Relaxed surfaces of Ni15Cu4Ga (P4/mmm)

Miller indices refer to the conventional cell with roughly a = 3.5 Å, c = 17.7 Å. A slab's termination, or an adsorbate's site, needn't be the most stable one. Unless it was free, the lattice is the bulk crystal's, which may come from another functional.

A (115) slab with Cl added as an adsorbate (1 Cl, 16 Cu, 4 Ga and 60 Ni atoms, net moment 31.6 μB), relaxed in RPBE with the first 40 atoms held:
81
Lattice="5.0768 0 0 2.5384 21.9393 0 0 0 20.382" pbc="T T F"
Ga 2.538 14.6 5.695
Cu 5.077 1.43 5.785
Cu 2.538 5.816 5.788
Cu 5.077 10.207 5.785
Cu 5.077 18.983 5.792
Ni 2.538 1.436 5.889
Ni 1.274 3.619 5.89
Ni 3.802 3.619 5.89
Ni 5.077 5.818 5.888
Ni 1.26 8.005 5.892
Ni 3.817 8.005 5.892
Ni 2.538 10.203 5.892
Ni 3.803 12.398 5.872
Ni 6.351 12.398 5.872
Ni 5.077 14.605 5.863
Ni 3.806 16.794 5.886
Ni 6.348 16.794 5.886
Ni 2.538 19 5.893
Ni 3.805 21.176 5.89
Ni 6.349 21.176 5.89
Ni 1.26 2.152 7.901
Ni 3.817 2.152 7.901
Cu 5.077 4.347 7.929
Ni 2.538 4.353 7.899
Ni 1.278 6.53 7.901
Ni 3.798 6.53 7.901
Cu 2.538 8.722 7.926
Ni 5.077 8.733 7.903
Ni 3.82 10.908 7.901
Ni 6.334 10.908 7.901
Ni 2.538 13.14 7.899
Ga 5.077 13.137 7.924
Ni 3.795 15.336 7.902
Ni 6.359 15.336 7.902
Cu 2.538 17.531 7.929
Ni 5.077 17.54 7.902
Ni 3.815 19.714 7.903
Ni 6.338 19.714 7.903
Ni 2.538 21.917 7.901
Cu 5.077 21.906 7.931
Cu 5.077 7.251 9.946
Cu 5.077 16.068 9.949
Ni 1.26 0.695 9.982
Ni 3.817 0.695 9.982
Cu 2.538 2.877 9.951
Ni 5.077 2.866 9.98
Ni 1.276 5.067 9.98
Ni 3.801 5.067 9.98
Ni 2.538 7.236 9.974
Ni 1.273 9.448 9.983
Ni 3.804 9.448 9.983
Ga 2.538 11.648 10.001
Ni 5.077 11.664 10.01
Ni 3.798 13.869 9.989
Ni 6.356 13.869 9.989
Ni 2.538 16.054 9.973
Ni 3.817 18.262 9.979
Ni 6.336 18.262 9.979
Cu 2.538 20.442 9.952
Ni 5.077 20.436 9.983
Ni 2.538 1.405 11.994
Ni 1.265 3.597 11.992
Ni 3.812 3.597 11.992
Ni 5.077 5.773 11.99
Ni 1.276 7.954 11.984
Ni 3.801 7.954 11.984
Ni 5.077 14.602 11.97
Ni 3.801 16.796 11.987
Ni 6.352 16.796 11.987
Ni 2.538 18.975 11.992
Ni 3.813 21.168 11.992
Ni 6.341 21.168 11.992
Cu 5.077 1.412 12.099
Cu 2.538 5.777 12.092
Ga 5.077 10.128 12.074
Ni 2.538 10.156 12.116
Ni 3.826 12.398 12.078
Ni 6.327 12.398 12.078
Cu 2.538 14.624 12.079
Cu 5.077 18.977 12.095
Cl 2.538 11.776 13.899

A (115) slab (16 Cu, 4 Ga and 60 Ni atoms, net moment 35.9 μB), relaxed in r2SCAN:
80
Lattice="4.962 0 0 2.481 21.4532 0 0 0 20.248" pbc="T T F"
Ga 2.481 14.284 6.95
Ni 2.481 1.414 7.133
Cu 4.962 1.407 7.055
Ni 1.246 3.547 7.134
Ni 3.716 3.547 7.134
Cu 2.481 5.694 7.056
Ni 4.962 5.694 7.133
Ni 1.231 7.832 7.137
Ni 3.731 7.832 7.137
Ni 2.481 9.978 7.136
Cu 4.962 9.982 7.054
Ni 3.72 12.123 7.117
Ni 6.204 12.123 7.117
Ni 4.962 14.285 7.109
Ni 3.721 16.435 7.132
Ni 6.203 16.435 7.132
Ni 2.481 18.59 7.137
Cu 4.962 18.573 7.059
Ni 3.719 20.717 7.132
Ni 6.205 20.717 7.132
Ni 1.233 2.113 9.109
Ni 3.729 2.113 9.109
Ni 2.481 4.262 9.107
Cu 4.962 4.258 9.132
Ni 1.249 6.393 9.108
Ni 3.713 6.393 9.108
Cu 2.481 8.535 9.132
Ni 4.962 8.547 9.114
Ni 3.733 10.673 9.108
Ni 6.191 10.673 9.108
Ni 2.481 12.857 9.094
Ga 4.962 12.852 9.131
Ni 3.709 15.007 9.102
Ni 6.215 15.007 9.102
Cu 2.481 17.154 9.132
Ni 4.962 17.159 9.108
Ni 3.728 19.287 9.109
Ni 6.196 19.287 9.109
Ni 2.481 21.439 9.108
Cu 4.962 21.43 9.133
Ni 1.233 0.69 11.139
Ni 3.729 0.69 11.139
Cu 2.481 2.827 11.115
Ni 4.962 2.818 11.14
Ni 1.247 4.969 11.139
Ni 3.715 4.969 11.139
Ni 2.481 7.098 11.14
Cu 4.962 7.103 11.116
Ni 1.228 9.249 11.146
Ni 3.734 9.249 11.146
Ga 2.481 11.404 11.117
Ni 3.71 13.583 11.14
Ni 6.214 13.583 11.14
Ni 2.481 15.71 11.134
Cu 4.962 15.721 11.116
Ni 3.73 17.864 11.14
Ni 6.194 17.864 11.14
Cu 2.481 19.998 11.116
Ni 4.962 19.994 11.141
Ni 4.962 11.4 11.154
Ni 2.481 1.389 13.115
Ni 1.238 3.54 13.116
Ni 3.724 3.54 13.116
Ni 4.962 5.667 13.111
Ni 1.24 7.822 13.116
Ni 3.722 7.822 13.116
Ni 2.481 9.971 13.139
Ni 3.723 12.134 13.131
Ni 6.201 12.134 13.131
Ni 4.962 14.279 13.112
Ni 3.712 16.425 13.111
Ni 6.212 16.425 13.111
Ni 2.481 18.563 13.115
Ni 3.727 20.71 13.114
Ni 6.197 20.71 13.114
Cu 4.962 1.396 13.193
Cu 2.481 5.683 13.189
Cu 2.481 14.275 13.194
Cu 4.962 18.563 13.192
Ga 4.962 9.973 13.298

A (115) slab with O added as an adsorbate (16 Cu, 4 Ga, 60 Ni and 1 O atoms, net moment 36 μB), relaxed in r2SCAN with the first 40 atoms held:
81
Lattice="4.962 0 0 2.481 21.4532 0 0 0 20.248" pbc="T T F"
Ga 2.481 14.284 5.7
Cu 4.962 1.407 5.805
Cu 2.481 5.694 5.806
Cu 4.962 9.982 5.804
Cu 4.962 18.573 5.809
Ni 2.481 1.414 5.883
Ni 1.246 3.547 5.884
Ni 3.716 3.547 5.884
Ni 4.962 5.694 5.883
Ni 1.231 7.832 5.887
Ni 3.731 7.832 5.887
Ni 2.481 9.978 5.886
Ni 3.72 12.123 5.867
Ni 6.204 12.123 5.867
Ni 4.962 14.285 5.859
Ni 3.721 16.435 5.882
Ni 6.203 16.435 5.882
Ni 2.481 18.59 5.887
Ni 3.719 20.717 5.882
Ni 6.205 20.717 5.882
Ni 2.481 12.857 7.844
Ni 1.233 2.113 7.859
Ni 3.729 2.113 7.859
Ni 2.481 4.262 7.857
Cu 4.962 4.258 7.882
Ni 1.249 6.393 7.858
Ni 3.713 6.393 7.858
Cu 2.481 8.535 7.882
Ni 4.962 8.547 7.864
Ni 3.733 10.673 7.858
Ni 6.191 10.673 7.858
Ga 4.962 12.852 7.881
Ni 3.709 15.007 7.852
Ni 6.215 15.007 7.852
Cu 2.481 17.154 7.882
Ni 4.962 17.159 7.858
Ni 3.728 19.287 7.859
Ni 6.196 19.287 7.859
Ni 2.481 21.439 7.858
Cu 4.962 21.43 7.883
Ni 1.236 0.682 9.882
Ni 3.726 0.682 9.882
Cu 2.481 2.832 9.893
Ni 4.962 2.812 9.882
Ni 1.242 4.961 9.881
Ni 3.72 4.961 9.881
Ni 2.481 7.112 9.882
Cu 4.962 7.091 9.885
Ni 1.226 9.256 9.891
Ni 3.736 9.256 9.891
Ga 2.481 11.411 9.865
Ni 4.962 11.404 9.904
Ni 3.71 13.585 9.89
Ni 6.214 13.585 9.89
Ni 2.481 15.708 9.883
Cu 4.962 15.719 9.865
Ni 3.729 17.858 9.89
Ni 6.195 17.858 9.89
Cu 2.481 19.99 9.864
Ni 4.962 19.982 9.887
Ni 2.481 1.353 11.849
Cu 4.962 1.335 11.922
Ni 1.268 3.505 11.938
Ni 3.694 3.505 11.938
Cu 2.481 5.733 11.894
Ni 4.962 5.721 11.944
Ni 1.235 7.861 11.861
Ni 3.727 7.861 11.861
Ni 2.481 9.987 11.886
Ni 3.722 12.143 11.882
Ni 6.202 12.143 11.882
Cu 2.481 14.274 11.946
Ni 4.962 14.279 11.865
Ni 3.711 16.415 11.863
Ni 6.213 16.415 11.863
Ni 2.481 18.546 11.866
Cu 4.962 18.544 11.942
Ni 3.732 20.679 11.86
Ni 6.192 20.679 11.86
Ga 4.962 9.998 12.054
O 4.962 4.247 12.998

A (115) slab with O2H added as an adsorbate (16 Cu, 4 Ga, 1 H, 60 Ni and 2 O atoms, net moment 36.9 μB), relaxed in r2SCAN with the first 40 atoms held:
83
Lattice="4.962 0 0 2.481 21.4532 0 0 0 20.248" pbc="T T F"
Ga 2.481 14.284 5.7
Cu 4.962 1.407 5.805
Cu 2.481 5.694 5.806
Cu 4.962 9.982 5.804
Cu 4.962 18.573 5.809
Ni 2.481 1.414 5.883
Ni 1.246 3.547 5.884
Ni 3.716 3.547 5.884
Ni 4.962 5.694 5.883
Ni 1.231 7.832 5.887
Ni 3.731 7.832 5.887
Ni 2.481 9.978 5.886
Ni 3.72 12.123 5.867
Ni 6.204 12.123 5.867
Ni 4.962 14.285 5.859
Ni 3.721 16.435 5.882
Ni 6.203 16.435 5.882
Ni 2.481 18.59 5.887
Ni 3.719 20.717 5.882
Ni 6.205 20.717 5.882
Ni 2.481 12.857 7.844
Ni 1.233 2.113 7.859
Ni 3.729 2.113 7.859
Ni 2.481 4.262 7.857
Cu 4.962 4.258 7.882
Ni 1.249 6.393 7.858
Ni 3.713 6.393 7.858
Cu 2.481 8.535 7.882
Ni 4.962 8.547 7.864
Ni 3.733 10.673 7.858
Ni 6.191 10.673 7.858
Ga 4.962 12.852 7.881
Ni 3.709 15.007 7.852
Ni 6.215 15.007 7.852
Cu 2.481 17.154 7.882
Ni 4.962 17.159 7.858
Ni 3.728 19.287 7.859
Ni 6.196 19.287 7.859
Ni 2.481 21.439 7.858
Cu 4.962 21.43 7.883
Ni 1.226 0.697 9.882
Ni 3.722 0.697 9.88
Cu 2.476 2.834 9.862
Ni 4.957 2.818 9.886
Ni 1.239 4.968 9.89
Ni 3.711 4.968 9.889
Ni 2.475 7.09 9.887
Cu 4.956 7.095 9.863
Ni 1.219 9.236 9.894
Ni 3.728 9.237 9.895
Ga 2.473 11.387 9.856
Ni 4.954 11.382 9.891
Ni 3.715 13.565 9.893
Ni 6.217 13.563 9.917
Ni 2.487 15.705 9.877
Cu 4.966 15.701 9.881
Ni 3.723 17.861 9.915
Ni 6.193 17.852 9.888
Cu 2.474 19.987 9.874
Ni 4.953 19.984 9.895
Ni 6.185 20.788 11.842
Ni 2.467 1.417 11.861
Cu 4.951 1.431 11.943
Ni 1.23 3.551 11.864
Ni 3.712 3.55 11.864
Cu 2.471 5.673 11.942
Ni 4.952 5.66 11.864
Ni 1.23 7.791 11.866
Ni 3.709 7.79 11.865
Ni 2.459 9.919 11.887
Ni 3.703 12.024 11.863
Ni 6.166 12.047 11.865
Ni 4.948 14.195 11.934
Ni 3.695 16.413 11.876
Ni 6.19 16.402 11.881
Ni 2.482 18.627 11.929
Ni 3.707 20.767 11.85
Cu 2.409 14.172 12.011
Cu 4.914 18.635 11.969
Ga 4.944 9.912 12.065
O 3.765 15.015 13.025
O 6.316 17.767 13.254
H 6.545 17.616 14.176

A (115) slab with O2H added as an adsorbate (16 Cu, 4 Ga, 1 H, 60 Ni and 2 O atoms, net moment 36.2 μB), relaxed in r2SCAN with the first 40 atoms held:
83
Lattice="4.962 0 0 2.481 21.4532 0 0 0 20.248" pbc="T T F"
Ga 2.481 14.284 5.7
Cu 4.962 1.407 5.805
Cu 2.481 5.694 5.806
Cu 4.962 9.982 5.804
Cu 4.962 18.573 5.809
Ni 2.481 1.414 5.883
Ni 1.246 3.547 5.884
Ni 3.716 3.547 5.884
Ni 4.962 5.694 5.883
Ni 1.231 7.832 5.887
Ni 3.731 7.832 5.887
Ni 2.481 9.978 5.886
Ni 3.72 12.123 5.867
Ni 6.204 12.123 5.867
Ni 4.962 14.285 5.859
Ni 3.721 16.435 5.882
Ni 6.203 16.435 5.882
Ni 2.481 18.59 5.887
Ni 3.719 20.717 5.882
Ni 6.205 20.717 5.882
Ni 2.481 12.857 7.844
Ni 1.233 2.113 7.859
Ni 3.729 2.113 7.859
Ni 2.481 4.262 7.857
Cu 4.962 4.258 7.882
Ni 1.249 6.393 7.858
Ni 3.713 6.393 7.858
Cu 2.481 8.535 7.882
Ni 4.962 8.547 7.864
Ni 3.733 10.673 7.858
Ni 6.191 10.673 7.858
Ga 4.962 12.852 7.881
Ni 3.709 15.007 7.852
Ni 6.215 15.007 7.852
Cu 2.481 17.154 7.882
Ni 4.962 17.159 7.858
Ni 3.728 19.287 7.859
Ni 6.196 19.287 7.859
Ni 2.481 21.439 7.858
Cu 4.962 21.43 7.883
Ni 1.232 0.698 9.885
Ni 3.728 0.698 9.886
Cu 2.48 2.827 9.863
Ni 4.962 2.815 9.888
Ni 1.245 4.959 9.89
Ni 3.715 4.959 9.89
Ni 2.48 7.077 9.883
Cu 4.962 7.084 9.862
Ni 1.229 9.226 9.875
Ni 3.731 9.225 9.875
Ga 2.481 11.397 9.895
Ni 4.961 11.391 9.916
Ni 3.716 13.569 9.883
Ni 6.207 13.568 9.883
Ni 2.48 15.716 9.871
Cu 4.961 15.732 9.895
Ni 3.727 17.868 9.895
Ni 6.195 17.869 9.894
Cu 2.48 20.01 9.853
Ni 4.961 20.008 9.889
Ni 2.48 18.637 11.837
Ni 2.48 1.4 11.865
Cu 4.961 1.403 11.944
Ni 1.238 3.527 11.867
Ni 3.723 3.527 11.868
Cu 2.48 5.648 11.942
Ni 4.961 5.638 11.861
Ni 1.249 7.764 11.861
Ni 3.711 7.764 11.862
Ni 2.48 9.908 11.864
Cu 2.481 14.231 11.922
Ni 4.962 14.279 11.87
Ni 3.755 16.473 11.925
Ni 6.169 16.474 11.923
Cu 4.961 18.624 11.937
Ni 3.726 20.739 11.859
Ni 6.196 20.739 11.859
Ga 4.961 9.848 11.998
Ni 3.709 12.037 12.002
Ni 6.214 12.037 12.001
O 4.961 12.9 13.011
O 2.48 15.867 13.249
H 2.479 16.114 14.179

A (115) slab with O2H added as an adsorbate (16 Cu, 4 Ga, 1 H, 60 Ni and 2 O atoms, net moment 36.9 μB), relaxed in r2SCAN with the first 40 atoms held:
83
Lattice="4.962 0 0 2.481 21.4532 0 0 0 20.248" pbc="T T F"
Ga 2.481 14.284 5.7
Cu 4.962 1.407 5.805
Cu 2.481 5.694 5.806
Cu 4.962 9.982 5.804
Cu 4.962 18.573 5.809
Ni 2.481 1.414 5.883
Ni 1.246 3.547 5.884
Ni 3.716 3.547 5.884
Ni 4.962 5.694 5.883
Ni 1.231 7.832 5.887
Ni 3.731 7.832 5.887
Ni 2.481 9.978 5.886
Ni 3.72 12.123 5.867
Ni 6.204 12.123 5.867
Ni 4.962 14.285 5.859
Ni 3.721 16.435 5.882
Ni 6.203 16.435 5.882
Ni 2.481 18.59 5.887
Ni 3.719 20.717 5.882
Ni 6.205 20.717 5.882
Ni 2.481 12.857 7.844
Ni 1.233 2.113 7.859
Ni 3.729 2.113 7.859
Ni 2.481 4.262 7.857
Cu 4.962 4.258 7.882
Ni 1.249 6.393 7.858
Ni 3.713 6.393 7.858
Cu 2.481 8.535 7.882
Ni 4.962 8.547 7.864
Ni 3.733 10.673 7.858
Ni 6.191 10.673 7.858
Ga 4.962 12.852 7.881
Ni 3.709 15.007 7.852
Ni 6.215 15.007 7.852
Cu 2.481 17.154 7.882
Ni 4.962 17.159 7.858
Ni 3.728 19.287 7.859
Ni 6.196 19.287 7.859
Ni 2.481 21.439 7.858
Cu 4.962 21.43 7.883
Ni 1.229 0.68 9.879
Ni 3.732 0.68 9.879
Cu 2.481 2.816 9.887
Ni 4.962 2.813 9.901
Ni 1.244 4.952 9.878
Ni 3.718 4.952 9.878
Ni 2.481 7.109 9.927
Cu 4.962 7.111 9.879
Ni 1.233 9.258 9.901
Ni 3.728 9.258 9.902
Ga 2.481 11.42 9.86
Ni 4.962 11.422 9.885
Ni 3.71 13.598 9.888
Ni 6.214 13.598 9.888
Ni 2.481 15.717 9.883
Cu 4.962 15.728 9.863
Ni 3.73 17.863 9.889
Ni 6.193 17.863 9.889
Cu 2.481 19.988 9.86
Ni 4.962 19.987 9.888
Ni 2.481 1.287 11.852
Cu 4.962 1.342 11.919
Ni 1.206 3.478 11.946
Ni 3.756 3.478 11.945
Cu 2.481 5.708 11.925
Ni 4.962 5.651 11.851
Ni 1.26 7.9 11.947
Ni 3.702 7.9 11.948
Ni 2.481 10.037 11.9
Ni 3.715 12.18 11.873
Ni 6.209 12.18 11.875
Cu 2.481 14.298 11.949
Ni 4.962 14.298 11.863
Ni 3.714 16.424 11.863
Ni 6.21 16.424 11.863
Ni 2.481 18.541 11.865
Cu 4.962 18.547 11.944
Ni 3.72 20.67 11.86
Ni 6.203 20.67 11.86
Ga 4.962 10.079 12.002
O 2.481 4.161 13.031
O 4.963 7.05 13.204
H 4.968 6.976 14.163

A (115) slab with H added as an adsorbate (16 Cu, 4 Ga, 1 H and 60 Ni atoms, net moment 35.7 μB), relaxed in r2SCAN with the first 40 atoms held:
81
Lattice="4.962 0 0 2.481 21.4532 0 0 0 20.248" pbc="T T F"
Ga 2.481 14.284 5.7
Cu 4.962 1.407 5.805
Cu 2.481 5.694 5.806
Cu 4.962 9.982 5.804
Cu 4.962 18.573 5.809
Ni 2.481 1.414 5.883
Ni 1.246 3.547 5.884
Ni 3.716 3.547 5.884
Ni 4.962 5.694 5.883
Ni 1.231 7.832 5.887
Ni 3.731 7.832 5.887
Ni 2.481 9.978 5.886
Ni 3.72 12.123 5.867
Ni 6.204 12.123 5.867
Ni 4.962 14.285 5.859
Ni 3.721 16.435 5.882
Ni 6.203 16.435 5.882
Ni 2.481 18.59 5.887
Ni 3.719 20.717 5.882
Ni 6.205 20.717 5.882
Ni 2.481 12.857 7.844
Ni 1.233 2.113 7.859
Ni 3.729 2.113 7.859
Ni 2.481 4.262 7.857
Cu 4.962 4.258 7.882
Ni 1.249 6.393 7.858
Ni 3.713 6.393 7.858
Cu 2.481 8.535 7.882
Ni 4.962 8.547 7.864
Ni 3.733 10.673 7.858
Ni 6.191 10.673 7.858
Ga 4.962 12.852 7.881
Ni 3.709 15.007 7.852
Ni 6.215 15.007 7.852
Cu 2.481 17.154 7.882
Ni 4.962 17.159 7.858
Ni 3.728 19.287 7.859
Ni 6.196 19.287 7.859
Ni 2.481 21.439 7.858
Cu 4.962 21.43 7.883
Ni 1.233 0.688 9.89
Ni 3.729 0.688 9.89
Cu 2.481 2.825 9.865
Ni 4.962 2.814 9.89
Ni 1.246 4.967 9.89
Ni 3.716 4.967 9.89
Ni 2.481 7.095 9.887
Cu 4.962 7.101 9.863
Ni 1.233 9.249 9.896
Ni 3.729 9.249 9.896
Ga 2.481 11.403 9.88
Ni 4.962 11.403 9.903
Ni 3.711 13.579 9.89
Ni 6.213 13.579 9.89
Ni 2.481 15.706 9.885
Cu 4.962 15.72 9.863
Ni 3.73 17.862 9.889
Ni 6.194 17.862 9.889
Cu 2.481 19.996 9.865
Ni 4.962 19.991 9.891
Ni 4.962 14.272 11.846
Ni 2.481 1.385 11.864
Cu 4.962 1.392 11.942
Ni 1.238 3.534 11.864
Ni 3.724 3.534 11.864
Cu 2.481 5.676 11.938
Ni 4.962 5.666 11.86
Ni 1.244 7.814 11.858
Ni 3.718 7.814 11.858
Ni 2.481 9.973 11.942
Ni 3.731 12.135 11.916
Ni 6.193 12.135 11.916
Cu 2.481 14.284 11.943
Ni 3.713 16.424 11.862
Ni 6.211 16.424 11.862
Ni 2.481 18.561 11.863
Cu 4.962 18.561 11.941
Ni 3.727 20.707 11.863
Ni 6.197 20.707 11.863
Ga 4.962 9.961 12.018
H 2.481 11.449 12.805

A (115) slab with H added as an adsorbate (16 Cu, 4 Ga, 1 H and 60 Ni atoms, net moment 35.8 μB), relaxed in r2SCAN with the first 40 atoms held:
81
Lattice="4.962 0 0 2.481 21.4532 0 0 0 20.248" pbc="T T F"
Ga 2.481 14.284 5.7
Cu 4.962 1.407 5.805
Cu 2.481 5.694 5.806
Cu 4.962 9.982 5.804
Cu 4.962 18.573 5.809
Ni 2.481 1.414 5.883
Ni 1.246 3.547 5.884
Ni 3.716 3.547 5.884
Ni 4.962 5.694 5.883
Ni 1.231 7.832 5.887
Ni 3.731 7.832 5.887
Ni 2.481 9.978 5.886
Ni 3.72 12.123 5.867
Ni 6.204 12.123 5.867
Ni 4.962 14.285 5.859
Ni 3.721 16.435 5.882
Ni 6.203 16.435 5.882
Ni 2.481 18.59 5.887
Ni 3.719 20.717 5.882
Ni 6.205 20.717 5.882
Ni 2.481 12.857 7.844
Ni 1.233 2.113 7.859
Ni 3.729 2.113 7.859
Ni 2.481 4.262 7.857
Cu 4.962 4.258 7.882
Ni 1.249 6.393 7.858
Ni 3.713 6.393 7.858
Cu 2.481 8.535 7.882
Ni 4.962 8.547 7.864
Ni 3.733 10.673 7.858
Ni 6.191 10.673 7.858
Ga 4.962 12.852 7.881
Ni 3.709 15.007 7.852
Ni 6.215 15.007 7.852
Cu 2.481 17.154 7.882
Ni 4.962 17.159 7.858
Ni 3.728 19.287 7.859
Ni 6.196 19.287 7.859
Ni 2.481 21.439 7.858
Cu 4.962 21.43 7.883
Ni 1.234 0.689 9.89
Ni 3.728 0.689 9.89
Cu 2.481 2.826 9.865
Ni 4.962 2.815 9.89
Ni 1.246 4.968 9.89
Ni 3.716 4.968 9.89
Ni 2.481 7.095 9.889
Cu 4.962 7.101 9.865
Ni 1.229 9.249 9.893
Ni 3.733 9.249 9.893
Ga 2.481 11.409 9.877
Ni 4.962 11.408 9.908
Ni 3.714 13.584 9.885
Ni 6.21 13.584 9.885
Ni 2.481 15.7 9.898
Cu 4.962 15.727 9.86
Ni 3.729 17.866 9.889
Ni 6.195 17.866 9.889
Cu 2.481 19.999 9.865
Ni 4.962 19.992 9.891
Ni 4.962 14.302 11.84
Ni 2.481 1.388 11.865
Cu 4.962 1.395 11.941
Ni 1.238 3.538 11.865
Ni 3.724 3.538 11.865
Cu 2.481 5.68 11.938
Ni 4.962 5.666 11.862
Ni 1.239 7.818 11.863
Ni 3.723 7.818 11.863
Ni 2.481 9.954 11.89
Ni 3.732 12.129 11.903
Ni 6.192 12.129 11.903
Ni 3.712 16.43 11.863
Ni 6.212 16.43 11.863
Ni 2.481 18.565 11.864
Cu 4.962 18.565 11.941
Ni 3.727 20.711 11.864
Ni 6.197 20.711 11.864
Ga 4.962 9.977 12.037
Cu 2.481 14.28 11.977
H 2.481 12.677 12.838

A (115) slab with H added as an adsorbate (16 Cu, 4 Ga, 1 H and 60 Ni atoms, net moment 35.9 μB), relaxed in r2SCAN with the first 40 atoms held:
81
Lattice="4.962 0 0 2.481 21.4532 0 0 0 20.248" pbc="T T F"
Ga 2.481 14.284 5.7
Cu 4.962 1.407 5.805
Cu 2.481 5.694 5.806
Cu 4.962 9.982 5.804
Cu 4.962 18.573 5.809
Ni 2.481 1.414 5.883
Ni 1.246 3.547 5.884
Ni 3.716 3.547 5.884
Ni 4.962 5.694 5.883
Ni 1.231 7.832 5.887
Ni 3.731 7.832 5.887
Ni 2.481 9.978 5.886
Ni 3.72 12.123 5.867
Ni 6.204 12.123 5.867
Ni 4.962 14.285 5.859
Ni 3.721 16.435 5.882
Ni 6.203 16.435 5.882
Ni 2.481 18.59 5.887
Ni 3.719 20.717 5.882
Ni 6.205 20.717 5.882
Ni 2.481 12.857 7.844
Ni 1.233 2.113 7.859
Ni 3.729 2.113 7.859
Ni 2.481 4.262 7.857
Cu 4.962 4.258 7.882
Ni 1.249 6.393 7.858
Ni 3.713 6.393 7.858
Cu 2.481 8.535 7.882
Ni 4.962 8.547 7.864
Ni 3.733 10.673 7.858
Ni 6.191 10.673 7.858
Ga 4.962 12.852 7.881
Ni 3.709 15.007 7.852
Ni 6.215 15.007 7.852
Cu 2.481 17.154 7.882
Ni 4.962 17.159 7.858
Ni 3.728 19.287 7.859
Ni 6.196 19.287 7.859
Ni 2.481 21.439 7.858
Cu 4.962 21.43 7.883
Ni 1.234 0.686 9.888
Ni 3.728 0.686 9.888
Cu 2.481 2.828 9.877
Ni 4.962 2.813 9.885
Ni 1.248 4.966 9.884
Ni 3.714 4.966 9.884
Ni 2.481 7.097 9.89
Cu 4.962 7.096 9.872
Ni 1.227 9.25 9.894
Ni 3.735 9.25 9.894
Ga 2.481 11.405 9.867
Ni 4.962 11.4 9.904
Ni 3.71 13.583 9.891
Ni 6.214 13.583 9.891
Ni 2.481 15.708 9.884
Cu 4.962 15.719 9.865
Ni 3.73 17.861 9.89
Ni 6.194 17.861 9.89
Cu 2.481 19.995 9.865
Ni 4.962 19.989 9.89
Ni 2.481 1.373 11.855
Cu 4.962 1.377 11.935
Ni 1.253 3.522 11.883
Ni 3.709 3.522 11.883
Cu 2.481 5.691 11.927
Ni 4.962 5.685 11.882
Ni 1.24 7.829 11.861
Ni 3.722 7.829 11.861
Ni 2.481 9.976 11.89
Ni 3.723 12.136 11.883
Ni 6.201 12.136 11.883
Cu 2.481 14.273 11.946
Ni 4.962 14.278 11.864
Ni 3.712 16.421 11.861
Ni 6.212 16.421 11.861
Ni 2.481 18.555 11.865
Cu 4.962 18.556 11.942
Ni 3.727 20.698 11.863
Ni 6.197 20.698 11.863
Ga 4.962 9.976 12.05
H 4.962 4.236 12.75

A (115) slab with Cl added as an adsorbate (1 Cl, 16 Cu, 4 Ga and 60 Ni atoms, net moment 36.6 μB), relaxed in r2SCAN with the first 40 atoms held:
81
Lattice="4.962 0 0 2.481 21.4532 0 0 0 20.248" pbc="T T F"
Ga 2.481 14.284 5.7
Cu 4.962 1.407 5.805
Cu 2.481 5.694 5.806
Cu 4.962 9.982 5.804
Cu 4.962 18.573 5.809
Ni 2.481 1.414 5.883
Ni 1.246 3.547 5.884
Ni 3.716 3.547 5.884
Ni 4.962 5.694 5.883
Ni 1.231 7.832 5.887
Ni 3.731 7.832 5.887
Ni 2.481 9.978 5.886
Ni 3.72 12.123 5.867
Ni 6.204 12.123 5.867
Ni 4.962 14.285 5.859
Ni 3.721 16.435 5.882
Ni 6.203 16.435 5.882
Ni 2.481 18.59 5.887
Ni 3.719 20.717 5.882
Ni 6.205 20.717 5.882
Ni 2.481 12.857 7.844
Ni 1.233 2.113 7.859
Ni 3.729 2.113 7.859
Ni 2.481 4.262 7.857
Cu 4.962 4.258 7.882
Ni 1.249 6.393 7.858
Ni 3.713 6.393 7.858
Cu 2.481 8.535 7.882
Ni 4.962 8.547 7.864
Ni 3.733 10.673 7.858
Ni 6.191 10.673 7.858
Ga 4.962 12.852 7.881
Ni 3.709 15.007 7.852
Ni 6.215 15.007 7.852
Cu 2.481 17.154 7.882
Ni 4.962 17.159 7.858
Ni 3.728 19.287 7.859
Ni 6.196 19.287 7.859
Ni 2.481 21.439 7.858
Cu 4.962 21.43 7.883
Ni 1.234 0.681 9.882
Ni 3.728 0.681 9.882
Cu 2.481 2.832 9.898
Ni 4.962 2.812 9.885
Ni 1.244 4.958 9.89
Ni 3.718 4.958 9.89
Ni 2.481 7.102 9.883
Cu 4.962 7.087 9.886
Ni 1.226 9.254 9.89
Ni 3.736 9.254 9.89
Ga 2.481 11.41 9.865
Ni 4.962 11.403 9.904
Ni 3.71 13.585 9.89
Ni 6.214 13.585 9.89
Ni 2.481 15.707 9.883
Cu 4.962 15.719 9.865
Ni 3.729 17.858 9.89
Ni 6.195 17.858 9.89
Cu 2.481 19.989 9.864
Ni 4.962 19.98 9.886
Ni 2.481 1.33 11.854
Cu 4.962 1.333 11.919
Ni 1.269 3.494 11.913
Ni 3.693 3.494 11.913
Cu 2.481 5.726 11.892
Ni 4.962 5.732 11.914
Ni 1.241 7.869 11.864
Ni 3.721 7.869 11.864
Ni 2.481 9.992 11.885
Ni 3.722 12.146 11.883
Ni 6.202 12.146 11.883
Cu 2.481 14.275 11.947
Ni 4.962 14.28 11.865
Ni 3.712 16.414 11.862
Ni 6.212 16.414 11.862
Ni 2.481 18.542 11.865
Cu 4.962 18.542 11.943
Ni 3.73 20.674 11.862
Ni 6.194 20.674 11.862
Ga 4.962 10.002 12.052
Cl 4.962 4.247 13.628
